Relaxed structures from a DFT study of the Al vacancy at the threading mixed (a+c) dislocation in AlN (P63mc)

They can include metastable forms and reference structures, such as a clean host or a free molecule. Learned potentials proposed many of the starting structures, and made any amorphous part.

The defect in the dipole's cell (Al335N336, charge +1), relaxed in r2SCAN:
671
Lattice="18.421 -18.8895 1.8583 18.7425 18.8895 -2.6399 0 0 9.9566" pbc="T T T"
N 13.549 11.794 -1.683
N 21.333 8.978 -1.485
N 16.709 11.745 -1.464
N 22.901 11.65 -1.521
N 19.836 11.695 -1.412
N 15.286 14.514 -1.373
Al 27.58 7.205 -1.297
N 18.457 14.42 -1.256
N 21.55 14.373 -1.28
Al 25.968 9.84 -1.219
Al 13.506 9.941 -1.133
Al 15.125 7.202 -0.979
Al 24.478 7.208 -0.991
Al 22.893 9.869 -0.958
Al 24.471 12.514 -0.999
N 20.37 17.097 -0.999
N 17.279 17.159 -1.003
Al 26.184 4.609 -0.869
Al 18.28 7.212 -0.853
Al 21.397 7.199 -0.857
Al 16.665 9.92 -0.925
Al 19.8 9.893 -0.866
Al 15.141 12.658 -0.931
Al 31.498 1.161 -0.754
Al 16.858 4.514 -0.769
Al 23.098 4.521 -0.759
Al 18.303 12.6 -0.791
Al 21.411 12.567 -0.81
Al 34.501 0.984 -0.707
Al 19.994 4.516 -0.721
Al 24.89 1.864 -0.575
Al 27.954 2.104 -0.641
N 31.432 4.502 -0.571
Al 16.943 15.334 -0.62
Al 20.061 15.282 -0.587
Al 29.579 -0.444 -0.498
Al 18.7 1.818 -0.543
Al 21.796 1.82 -0.541
Al 33.181 3.778 -0.437
Al 23.602 -0.874 -0.325
Al 26.675 -0.78 -0.319
Al 18.887 18.01 -0.311
Al 25.468 -3.558 -0.068
Al 9.437 0.458 -0.075
N 30.404 -4.269 0.014
Al 6.54 0.78 0.041
Al 3.48 0.868 0.032
N 7.079 4.417 -0.03
Al 27.198 -6.24 0.212
Al 13.182 -3.681 0.238
Al 28.663 -3.454 0.156
N 8.834 7.102 0.306
Al 5.408 3.54 0.363
N 10.37 4.273 0.484
N 10.412 9.921 0.476
Al 30.366 -6.128 0.572
N 8.719 -4.672 0.644
Al 30.631 3.252 0.593
Al 8.607 3.435 0.59
N 27.508 7.184 0.594
Al 11.774 -6.371 0.716
Al 7.186 6.208 0.691
N 11.972 7.117 0.668
N 25.93 9.853 0.667
N 7.186 -7.295 0.823
N 13.529 9.946 0.784
N 32.613 -1.57 0.887
N 15.141 7.191 0.935
N 24.462 7.194 0.898
N 22.875 9.877 0.935
N 24.425 12.546 0.89
Al 10.276 -9.023 1.009
Al 10.274 -3.876 1.009
N 13.693 4.41 0.982
N 26.135 4.541 1.015
N 29.209 4.463 0.997
Al 10.363 6.124 1.05
N 21.398 7.193 1.04
N 16.675 9.923 0.983
N 19.796 9.899 1.034
N 15.158 12.676 0.979
Al 32.204 -3.417 1.088
N 16.878 4.493 1.139
N 23.094 4.502 1.137
Al 29.066 6.356 1.081
N 18.292 7.204 1.052
Al 27.501 8.98 1.102
N 18.292 12.617 1.112
N 21.382 12.59 1.087
Al 8.752 -6.418 1.224
N 5.82 -4.585 1.176
N 34.463 1.041 1.198
N 31.35 1.506 1.171
N 20.008 4.501 1.18
Al 11.944 8.971 1.213
N 12.508 1.609 1.339
N 15.62 1.761 1.334
N 24.897 1.827 1.327
N 27.942 1.943 1.257
N 20.012 15.315 1.314
N 16.904 15.358 1.284
N 29.561 -0.539 1.38
N 18.722 1.799 1.359
N 21.816 1.801 1.359
Al 13.567 6.257 1.436
Al 26.019 6.338 1.45
Al 24.43 8.978 1.434
Al 13.525 11.781 1.377
N 7.786 -1.97 1.498
N 33.222 3.871 1.543
Al 15.087 9.02 1.479
N 4.713 -1.841 1.595
N 11.317 -1.335 1.635
N 14.358 -0.997 1.644
N 17.451 -0.92 1.588
N 20.54 -0.909 1.568
N 23.625 -0.898 1.575
N 26.686 -0.838 1.58
Al 34.249 -0.8 1.572
Al 12.177 3.436 1.556
Al 16.732 6.313 1.625
Al 22.958 6.304 1.623
Al 18.235 9.011 1.608
Al 21.349 8.986 1.596
Al 22.919 11.647 1.567
Al 16.698 11.725 1.605
N 18.838 18.049 1.588
N 22.292 -14.389 1.677
N 16.042 -14.278 1.739
N 19.148 -14.346 1.659
Al 7.381 -3.751 1.734
Al 15.34 3.581 1.74
Al 27.632 3.703 1.707
Al 19.862 6.309 1.68
Al 19.835 11.684 1.666
Al 15.259 14.46 1.687
N 20.904 -11.691 1.832
N 19.251 -3.618 1.767
N 22.357 -3.619 1.762
N 25.493 -3.591 1.841
Al 31.323 -0.531 1.768
N 9.412 0.487 1.789
Al 18.475 3.612 1.813
Al 21.58 3.611 1.817
Al 24.65 3.636 1.761
Al 18.438 14.389 1.816
Al 21.539 14.352 1.802
Al 18.826 -17.977 1.891
N 17.784 -11.656 1.892
N 24.066 -11.736 1.916
N 19.413 -8.999 1.927
N 22.542 -9.021 1.924
N 17.837 -6.318 1.949
N 20.94 -6.32 1.876
N 24.071 -6.32 1.931
N 16.179 -3.636 1.867
N 6.548 0.816 1.931
N 3.495 0.894 1.931
Al 33.046 2.061 1.913
Al 4.389 -3.65 1.98
Al 14.136 0.833 2.023
Al 17.211 0.897 2.015
Al 20.299 0.905 2.018
Al 23.389 0.916 2.011
Al 26.466 0.974 1.989
Al 29.478 1.236 2.025
N 14.65 -11.68 2.14
N 16.311 -9.004 2.088
N 25.695 -9.025 2.063
N 27.225 -6.255 2.123
N 13.155 -3.759 2.104
N 28.679 -3.47 2.055
Al 17.27 17.113 2.076
Al 20.349 17.069 2.077
Al 17.578 -15.253 2.192
Al 20.69 -15.294 2.161
N 14.775 -6.345 2.173
Al 19.028 -1.806 2.23
Al 22.114 -1.803 2.223
Al 11.173 0.523 2.179
N 30.187 3.979 2.215
Al 15.954 -1.825 2.292
Al 25.204 -1.771 2.254
Al 28.294 -1.648 2.263
Al 9.479 -1.477 2.331
Al 6.332 -1.019 2.271
Al 3.229 -0.927 2.313
N 5.428 3.574 2.27
Al 19.335 -12.585 2.383
Al 22.453 -12.617 2.392
N 13.25 -8.978 2.424
Al 20.822 -4.511 2.39
Al 23.944 -4.501 2.428
Al 12.9 -1.968 2.399
Al 16.254 -12.545 2.518
Al 20.971 -9.907 2.483
Al 24.1 -9.931 2.548
Al 19.402 -7.206 2.509
Al 22.508 -7.214 2.496
N 30.412 -6.129 2.495
Al 17.744 -4.512 2.453
N 8.614 3.435 2.478
Al 17.881 -9.889 2.567
Al 25.652 -7.196 2.616
N 11.717 -6.345 2.593
Al 27.124 -4.416 2.588
Al 8.182 1.595 2.64
Al 5.098 1.744 2.633
Al 2.012 1.802 2.615
N 7.217 6.228 2.601
N 11.68 -11.619 2.678
Al 16.337 -7.218 2.668
Al 14.722 -4.553 2.651
Al 31.878 4.728 2.653
Al 14.804 -9.895 2.813
Al 27.247 -9.946 2.759
N 10.146 -3.666 2.779
Al 13.182 -12.612 2.937
N 10.21 -9.004 2.885
Al 28.805 -7.12 2.885
Al 13.297 -7.212 3.002
N 32.159 -3.415 2.972
Al 7.085 4.376 3.032
N 10.422 6.128 2.973
N 28.992 6.319 2.97
N 27.444 8.956 2.989
N 8.694 -6.368 3.102
Al 11.706 -4.555 3.109
Al 30.433 -4.3 3.098
N 11.979 8.962 3.13
Al 11.791 -9.868 3.265
N 13.595 6.244 3.347
N 25.963 6.308 3.332
N 24.39 8.959 3.324
N 13.548 11.79 3.295
N 12.155 3.451 3.447
Al 8.806 7.088 3.366
N 15.103 9.018 3.39
Al 10.268 -7.252 3.468
N 34.206 -0.766 3.46
N 16.729 6.3 3.531
N 22.921 6.277 3.518
N 18.233 9.009 3.512
N 21.33 8.977 3.493
Al 10.385 9.911 3.537
N 16.71 11.74 3.514
N 22.901 11.65 3.457
N 7.282 -3.669 3.6
N 31.293 -0.478 3.621
N 15.319 3.563 3.647
N 27.637 3.728 3.554
Al 10.434 4.304 3.577
N 19.84 6.292 3.581
N 19.836 11.693 3.566
N 15.289 14.501 3.603
N 18.446 3.589 3.718
N 21.544 3.582 3.717
N 24.616 3.601 3.656
Al 11.955 7.126 3.728
Al 27.523 7.228 3.693
N 18.459 14.413 3.721
N 21.551 14.372 3.698
N 18.829 -17.947 3.794
Al 8.836 -4.627 3.76
N 33.005 2.067 3.784
Al 29.276 4.581 3.788
Al 25.957 9.849 3.761
Al 13.506 9.939 3.845
Al 7.234 -7.272 3.918
N 4.323 -3.608 3.872
N 14.112 0.802 3.918
N 17.18 0.867 3.915
N 20.264 0.875 3.919
N 23.356 0.885 3.912
N 26.465 0.967 3.887
N 29.548 1.386 3.884
Al 32.614 -1.646 3.969
Al 13.67 4.453 4.043
Al 15.124 7.202 3.999
Al 24.459 7.21 3.99
Al 22.889 9.87 4.02
Al 24.468 12.517 3.98
Al 15.142 12.652 4.046
N 17.285 17.137 3.977
N 20.372 17.093 3.98
N 20.707 -15.267 4.064
N 17.594 -15.217 4.087
N 18.992 -1.834 4.129
N 22.084 -1.831 4.124
N 28.276 -1.668 4.15
N 11.156 0.555 4.054
Al 26.112 4.595 4.122
Al 18.277 7.212 4.126
Al 21.389 7.199 4.122
Al 16.664 9.917 4.053
Al 19.799 9.892 4.113
N 15.916 -1.86 4.189
N 25.183 -1.796 4.154
N 9.424 -1.377 4.234
N 6.275 -0.966 4.174
N 3.174 -0.884 4.214
Al 16.855 4.514 4.209
Al 23.071 4.52 4.225
Al 18.304 12.595 4.187
Al 21.41 12.567 4.168
N 19.345 -12.559 4.28
N 22.469 -12.593 4.295
Al 5.835 -4.604 4.272
N 17.708 -4.531 4.347
N 20.798 -4.528 4.29
N 23.935 -4.516 4.336
N 12.883 -2.019 4.278
Al 34.482 0.98 4.252
Al 19.985 4.517 4.258
N 16.264 -12.49 4.401
N 20.972 -9.894 4.383
N 19.384 -7.207 4.405
N 22.504 -7.217 4.4
Al 31.419 1.284 4.364
Al 12.508 1.675 4.408
Al 15.602 1.792 4.408
Al 18.697 1.818 4.435
Al 21.787 1.818 4.438
Al 24.866 1.853 4.412
Al 27.896 2.062 4.398
Al 16.944 15.321 4.357
Al 20.06 15.28 4.39
Al 17.355 -17.03 4.499
N 17.871 -9.868 4.458
N 24.115 -9.922 4.457
N 25.667 -7.202 4.53
N 14.663 -4.58 4.534
N 27.134 -4.435 4.506
Al 29.578 -0.457 4.532
N 8.134 1.656 4.532
N 1.969 1.842 4.513
N 5.058 1.789 4.533
N 31.826 4.752 4.527
N 16.305 -7.208 4.556
Al 7.735 -2.042 4.595
Al 20.517 -0.891 4.644
Al 33.374 3.716 4.649
Al 19.199 -14.37 4.734
Al 22.318 -14.416 4.748
N 27.277 -9.953 4.676
N 14.792 -9.836 4.693
Al 4.685 -1.871 4.671
Al 11.288 -1.211 4.728
Al 14.345 -0.952 4.719
Al 17.433 -0.894 4.664
Al 23.6 -0.88 4.654
Al 26.67 -0.799 4.667
Al 18.885 18.005 4.664
Al 16.129 -14.289 4.809
N 13.208 -12.427 4.816
N 28.839 -7.133 4.804
Al 19.24 -3.597 4.844
Al 22.335 -3.602 4.835
Al 20.928 -11.701 4.908
N 13.241 -7.222 4.884
Al 25.466 -3.565 4.913
Al 9.437 0.457 4.903
N 7.083 4.417 4.949
Al 17.846 -11.658 4.977
Al 24.065 -11.748 4.983
Al 19.436 -8.991 5.007
Al 22.541 -9.019 4.997
Al 17.853 -6.293 5.03
Al 20.936 -6.307 4.953
Al 24.054 -6.307 5.004
N 11.621 -4.628 4.978
N 30.401 -4.279 4.995
Al 16.181 -3.605 4.95
Al 6.542 0.778 5.019
Al 3.482 0.866 5.01
N 11.733 -9.848 5.142
Al 25.677 -9.027 5.13
Al 28.664 -3.454 5.144
Al 14.808 -11.597 5.218
Al 16.366 -8.97 5.168
Al 27.198 -6.244 5.192
Al 13.182 -3.677 5.214
N 10.205 -7.275 5.348
Al 14.805 -6.312 5.265
Al 5.414 3.539 5.341
N 8.836 7.103 5.284
Al 13.316 -8.965 5.517
N 10.372 4.273 5.463
N 10.413 9.923 5.455
Al 30.365 -6.134 5.551
N 8.717 -4.666 5.622
Al 8.61 3.435 5.57
N 11.973 7.117 5.647
N 27.499 7.218 5.568
N 25.926 9.864 5.648
Al 11.769 -6.363 5.691
N 29.171 4.548 5.711
Al 7.189 6.208 5.67
Al 11.77 -11.56 5.782
N 7.182 -7.29 5.801
N 13.529 9.946 5.763
N 32.598 -1.6 5.868
N 15.141 7.191 5.913
N 24.457 7.202 5.877
N 22.872 9.88 5.913
N 24.423 12.551 5.869
Al 10.258 -9.003 5.989
Al 10.272 -3.868 5.985
N 13.693 4.411 5.96
N 26.125 4.564 6.005
Al 10.364 6.124 6.028
Al 29.098 6.422 5.994
N 18.292 7.204 6.031
N 21.397 7.194 6.019
N 16.676 9.921 5.961
N 19.796 9.899 6.013
N 15.16 12.669 5.957
Al 32.208 -3.427 6.061
N 34.526 0.992 6.149
N 16.878 4.493 6.118
N 23.092 4.503 6.12
Al 27.5 9 6.086
N 18.292 12.616 6.091
N 21.38 12.591 6.065
Al 8.747 -6.409 6.202
N 5.819 -4.583 6.154
N 31.504 1.304 6.245
N 20.007 4.502 6.16
Al 11.944 8.972 6.191
N 12.508 1.609 6.317
N 15.62 1.762 6.312
N 18.722 1.8 6.338
N 21.814 1.802 6.338
N 24.892 1.83 6.308
N 27.911 2.007 6.263
N 20.011 15.316 6.292
N 16.904 15.354 6.265
N 17.311 -16.994 6.391
N 29.525 -0.458 6.385
Al 13.567 6.257 6.414
Al 26.023 6.359 6.428
Al 24.428 8.984 6.414
Al 13.525 11.781 6.356
N 7.786 -1.968 6.476
N 20.539 -0.907 6.546
Al 34.243 -0.822 6.533
Al 12.177 3.437 6.535
N 33.388 3.706 6.509
Al 15.087 9.02 6.457
Al 22.918 11.65 6.546
N 19.18 -14.341 6.632
N 4.713 -1.841 6.573
N 11.317 -1.333 6.612
N 14.358 -0.995 6.622
N 17.451 -0.917 6.566
N 23.62 -0.897 6.553
N 26.669 -0.825 6.556
Al 27.691 3.788 6.642
Al 31.738 4.51 6.567
Al 16.732 6.313 6.604
Al 22.96 6.306 6.603
Al 18.235 9.01 6.587
Al 21.349 8.987 6.575
Al 16.699 11.723 6.584
Al 19.834 11.684 6.645
N 18.835 18.049 6.564
N 22.303 -14.388 6.654
N 16.125 -14.259 6.695
Al 7.379 -3.748 6.713
N 19.255 -3.613 6.745
N 22.358 -3.617 6.74
Al 31.285 -0.512 6.742
Al 15.34 3.582 6.718
Al 24.661 3.639 6.741
Al 19.863 6.309 6.66
Al 15.264 14.449 6.665
N 20.919 -11.687 6.809
N 16.183 -3.63 6.844
N 25.492 -3.586 6.822
N 9.412 0.488 6.767
Al 18.475 3.613 6.792
Al 21.582 3.611 6.796
N 30.055 3.808 6.78
Al 18.438 14.39 6.796
Al 21.538 14.354 6.781
Al 18.825 -17.98 6.87
N 24.072 -11.734 6.894
N 17.823 -11.643 6.869
N 19.427 -8.991 6.905
N 22.548 -9.019 6.902
N 17.848 -6.304 6.926
N 20.945 -6.317 6.854
N 24.073 -6.318 6.91
N 6.55 0.817 6.909
N 3.501 0.893 6.909
Al 29.687 1.675 6.851
Al 33.1 1.952 6.897
N 25.698 -9.022 7.042
Al 4.388 -3.649 6.958
N 28.682 -3.447 7.041
Al 14.137 0.834 7.001
Al 17.211 0.898 6.993
Al 20.299 0.906 6.996
Al 23.392 0.919 6.987
Al 26.497 0.997 6.957
Al 17.265 17.116 7.047
Al 20.707 -15.296 7.14
N 14.788 -11.55 7.095
N 16.345 -8.965 7.06
N 14.785 -6.331 7.15
N 27.228 -6.249 7.103
N 13.157 -3.754 7.082
Al 20.347 17.07 7.054
Al 17.626 -15.25 7.168
Al 19.028 -1.803 7.208
Al 22.113 -1.801 7.201
Al 25.203 -1.762 7.23
Al 28.301 -1.596 7.219
Al 6.332 -1.017 7.249
Al 11.173 0.524 7.157
N 5.432 3.575 7.249
Al 15.955 -1.822 7.27
Al 9.478 -1.475 7.31
Al 3.228 -0.927 7.291
Al 19.357 -12.583 7.364
Al 22.461 -12.617 7.371
N 13.274 -8.951 7.403
Al 17.748 -4.504 7.432
Al 20.823 -4.508 7.368
Al 23.946 -4.498 7.406
Al 12.901 -1.965 7.377
Al 16.303 -12.532 7.495
Al 17.896 -9.879 7.542
Al 20.979 -9.904 7.461
Al 24.104 -9.929 7.527
Al 19.408 -7.2 7.487
Al 22.511 -7.212 7.474
N 30.413 -6.127 7.474
N 8.617 3.436 7.457
N 11.712 -11.522 7.637
Al 16.351 -7.195 7.648
Al 25.655 -7.192 7.595
N 11.718 -6.335 7.57
Al 14.725 -4.543 7.629
Al 27.129 -4.402 7.563
Al 8.183 1.595 7.619
Al 5.1 1.744 7.612
Al 2.019 1.801 7.592
N 7.218 6.229 7.58
Al 27.249 -9.945 7.737
Al 13.305 -12.361 7.817
Al 14.852 -9.828 7.808
N 10.145 -3.659 7.757
N 10.208 -8.979 7.869
Al 28.806 -7.118 7.864
N 29.054 6.33 7.859
Al 13.305 -7.19 7.977
N 32.17 -3.434 7.951
Al 7.087 4.377 8.011
N 10.423 6.128 7.951
N 27.459 8.944 7.97
N 8.69 -6.358 8.081
Al 11.707 -4.547 8.086
Al 30.432 -4.294 8.071
N 11.979 8.964 8.109
Al 11.802 -9.806 8.255
N 13.596 6.244 8.326
N 25.995 6.32 8.309
Al 8.806 7.089 8.344
N 24.396 8.959 8.302
Al 10.266 -7.232 8.449
N 34.195 -0.768 8.433
N 12.155 3.451 8.426
N 15.104 9.02 8.369
Al 29.546 4.615 8.457
N 16.731 6.3 8.51
N 22.935 6.28 8.497
N 18.234 9.01 8.491
Al 10.385 9.913 8.515
N 7.28 -3.664 8.58
N 31.256 -0.567 8.621
N 15.321 3.563 8.626
N 24.667 3.615 8.635
N 27.797 3.832 8.557
Al 10.433 4.304 8.555
N 19.846 6.292 8.56
Al 8.835 -4.619 8.74
N 18.452 3.59 8.697
N 21.561 3.584 8.697
Al 11.956 7.126 8.707
N 18.849 -17.955 8.769
N 29.689 1.577 8.846
N 33.04 2.029 8.778
Al 7.231 -7.264 8.898
N 4.322 -3.606 8.851
Al 32.621 -1.688 8.926
N 14.112 0.801 8.897
N 17.181 0.866 8.894
N 20.269 0.877 8.898
N 23.373 0.895 8.891
N 26.508 1.003 8.861
N 20.718 -15.268 9.045
N 11.157 0.555 9.033
Al 13.671 4.453 9.021
N 17.626 -15.227 9.069
N 18.992 -1.835 9.108
N 22.086 -1.827 9.103
N 25.188 -1.781 9.134
N 28.267 -1.636 9.115
N 15.915 -1.862 9.167
N 9.422 -1.374 9.212
N 6.273 -0.964 9.152
N 3.172 -0.882 9.193
N 19.349 -12.563 9.262
N 22.471 -12.592 9.275
Al 5.833 -4.6 9.251
N 17.705 -4.537 9.327
N 20.798 -4.527 9.269
N 23.937 -4.511 9.315
N 12.882 -2.022 9.257
N 16.269 -12.525 9.382
N 17.867 -9.878 9.435
N 20.971 -9.894 9.362
N 24.115 -9.921 9.435
N 19.382 -7.21 9.384
N 22.504 -7.215 9.379
Al 12.509 1.674 9.387
Al 15.603 1.792 9.387
Al 17.371 -17.044 9.466
N 16.298 -7.227 9.539
N 25.667 -7.2 9.508
N 14.662 -4.586 9.514
N 27.134 -4.428 9.481
N 8.134 1.657 9.511
N 1.969 1.843 9.491
N 5.057 1.79 9.511
Al 7.733 -2.038 9.574
Al 4.683 -1.869 9.65
Al 17.433 -0.895 9.643
Al 20.517 -0.891 9.623
Al 19.207 -14.375 9.717
Al 22.322 -14.416 9.728
N 13.213 -12.579 9.694
N 27.278 -9.952 9.654
N 14.787 -9.896 9.696
Al 11.287 -1.212 9.707
Al 14.344 -0.953 9.698
Al 16.149 -14.319 9.811
N 28.84 -7.129 9.783
Al 19.238 -3.6 9.823
Al 22.335 -3.6 9.813
Al 20.927 -11.702 9.887
N 13.243 -7.236 9.861
Al 20.934 -6.308 9.932
Al 16.179 -3.608 9.931
Al 17.837 -11.67 9.955
Al 24.065 -11.747 9.962
Al 19.431 -8.996 9.985
Al 22.54 -9.018 9.976
Al 17.847 -6.303 10.011
Al 24.054 -6.305 9.982
N 11.622 -4.635 9.955
N 11.759 -9.885 10.132
Al 25.677 -9.025 10.108
Al 14.767 -11.7 10.199
Al 16.357 -8.998 10.156
Al 14.804 -6.32 10.247
N 10.213 -7.287 10.328
Al 13.324 -8.98 10.502
Al 11.857 -11.623 10.743
N 17.314 -16.998 11.367
